Relaxed crystal structures

Ba3PbSn4O12 (R3m), relaxed in r2SCAN:
{"group": "R3m", "cell": {"a": 11.652, "c": 7.149}, "sites": [["Pb", "3a", 0, 0, 0.0462], ["Ba", "9b", 0.5006, 0.4994, 0.0023], ["Sn", "3a", 0, 0, 0.5084], ["Sn", "9b", 0.4992, 0.5008, 0.5011], ["O", "18c", 0.2502, -0.0012, 0.0033], ["O", "9b", 0.2528, 0.7472, 0.9907], ["O", "9b", 0.7524, 0.2476, -0.009]]}

Ba3PbSn4O12 (P4mm), relaxed in r2SCAN:
{"group": "P4mm", "cell": {"a": 8.247, "c": 4.122}, "sites": [["Pb", "1a", 0, 0, 0.0916], ["Ba", "1b", 0.5, 0.5, 0.0041], ["Ba", "2c", 0.5, 0, 0.0022], ["Sn", "4d", 0.2495, 0.2495, 0.5051], ["O", "4d", 0.2515, 0.2515, 0.0018], ["O", "4e", 0.247, 0, 0.4793], ["O", "4f", 0.2482, 0.5, 0.5028]]}

Ba3PbSn4O12 (P4mm), relaxed in LDA:
{"group": "P4mm", "cell": {"a": 8.152, "c": 4.078}, "sites": [["Pb", "1a", 0, 0, 0.0899], ["Ba", "1b", 0.5, 0.5, 0.0042], ["Ba", "2c", 0.5, 0, 0.0025], ["Sn", "4d", 0.2496, 0.2496, 0.5052], ["O", "4d", 0.2521, 0.2521, 0.0017], ["O", "4e", 0.2477, 0, 0.4753], ["O", "4f", 0.2481, 0.5, 0.5025]]}

KBaZrTaO6 (F-43m), relaxed in r2SCAN:
{"group": "F-43m", "cell": {"a": 8.211}, "sites": [["Ta", "4a", 0, 0, 0], ["Zr", "4b", 0.5, 0.5, 0.5], ["K", "4c", 0.25, 0.25, 0.25], ["Ba", "4d", 0.75, 0.75, 0.75], ["O", "24f", 0.2433, 0, 0]]}

KBaZrNbO6 (F-43m), relaxed in r2SCAN:
{"group": "F-43m", "cell": {"a": 8.216}, "sites": [["Nb", "4a", 0, 0, 0], ["Zr", "4b", 0.5, 0.5, 0.5], ["K", "4c", 0.25, 0.25, 0.25], ["Ba", "4d", 0.75, 0.75, 0.75], ["O", "24f", 0.2435, 0, 0]]}

CsRbBa2Zr2Nb2O12 (P-4m2), relaxed in r2SCAN:
{"group": "P-4m2", "cell": {"a": 5.862, "c": 8.293}, "sites": [["Rb", "1a", 0, 0, 0], ["Cs", "1c", 0.5, 0.5, 0.5], ["Ba", "1b", 0.5, 0.5, 0], ["Ba", "1d", 0, 0, 0.5], ["Nb", "2g", 0, 0.5, 0.249], ["Zr", "2g", 0, 0.5, 0.753], ["O", "2g", 0, 0.5, 0.0053], ["O", "2g", 0, 0.5, 0.4911], ["O", "8l", 0.2415, 0.2553, 0.2464]]}

CsRb3Ba4Zr4Nb4O24 (P-43m), relaxed in r2SCAN:
{"group": "P-43m", "cell": {"a": 8.272}, "sites": [["Cs", "1a", 0, 0, 0], ["Rb", "3c", 0, 0.5, 0.5], ["Ba", "1b", 0.5, 0.5, 0.5], ["Ba", "3d", 0.5, 0, 0], ["Nb", "4e", 0.251, 0.251, 0.251], ["Zr", "4e", 0.7491, 0.7491, 0.7491], ["O", "12i", 0.2527, 0.2527, 0.0074], ["O", "12i", 0.2511, 0.2511, 0.4939]]}

K2Ba2ZrTiTa2O12 (R-3m), relaxed in r2SCAN:
{"group": "R-3m", "cell": {"a": 5.731, "c": 27.967}, "sites": [["Ti", "3a", 0, 0, 0], ["Zr", "3b", 0, 0, 0.5], ["Ta", "6c", 0, 0, 0.255], ["K", "6c", 0, 0, 0.3742], ["Ba", "6c", 0, 0, 0.1234], ["O", "18h", 0.8357, 0.1643, 0.0413], ["O", "18h", 0.5065, 0.4935, 0.1236]]}

RbBaZrNbO6 (R-3m), relaxed in r2SCAN:
{"group": "R-3m", "cell": {"a": 5.838, "c": 28.596}, "sites": [["Zr", "3a", 0, 0, 0], ["Zr", "3b", 0, 0, 0.5], ["Nb", "6c", 0, 0, 0.2519], ["Rb", "6c", 0, 0, 0.3749], ["Ba", "6c", 0, 0, 0.1251], ["O", "18h", 0.8314, 0.1686, 0.0444], ["O", "18h", 0.507, 0.493, 0.1255]]}

RbBaZrNbO6 (F-43m), relaxed in LDA:
{"group": "F-43m", "cell": {"a": 8.148}, "sites": [["Nb", "4a", 0, 0, 0], ["Zr", "4b", 0.5, 0.5, 0.5], ["Rb", "4c", 0.25, 0.25, 0.25], ["Ba", "4d", 0.75, 0.75, 0.75], ["O", "24f", 0.2437, 0, 0]]}

RbBaZrNbO6 (P4/nmm), relaxed in r2SCAN:
{"group": "P4/nmm", "origin": 2, "cell": {"a": 5.83, "c": 8.287}, "sites": [["Rb", "2a", 0.75, 0.25, 0], ["Ba", "2b", 0.75, 0.25, 0.5], ["Nb", "2c", 0.25, 0.25, 0.2427], ["Zr", "2c", 0.25, 0.25, 0.7501], ["O", "2c", 0.25, 0.25, 0.0103], ["O", "2c", 0.25, 0.25, 0.4985], ["O", "8j", 0.4929, 0.4929, 0.2599]]}

RbBaZrNbO6 (P42/mmc), relaxed in r2SCAN:
{"group": "P4_2/mmc", "cell": {"a": 5.839, "c": 8.253}, "sites": [["Rb", "2e", 0, 0, 0.25], ["Ba", "2f", 0.5, 0.5, 0.25], ["Nb", "2c", 0, 0.5, 0], ["Zr", "2d", 0, 0.5, 0.5], ["O", "4i", 0, 0.5, 0.2432], ["O", "8q", 0.2504, 0.2636, 0]]}
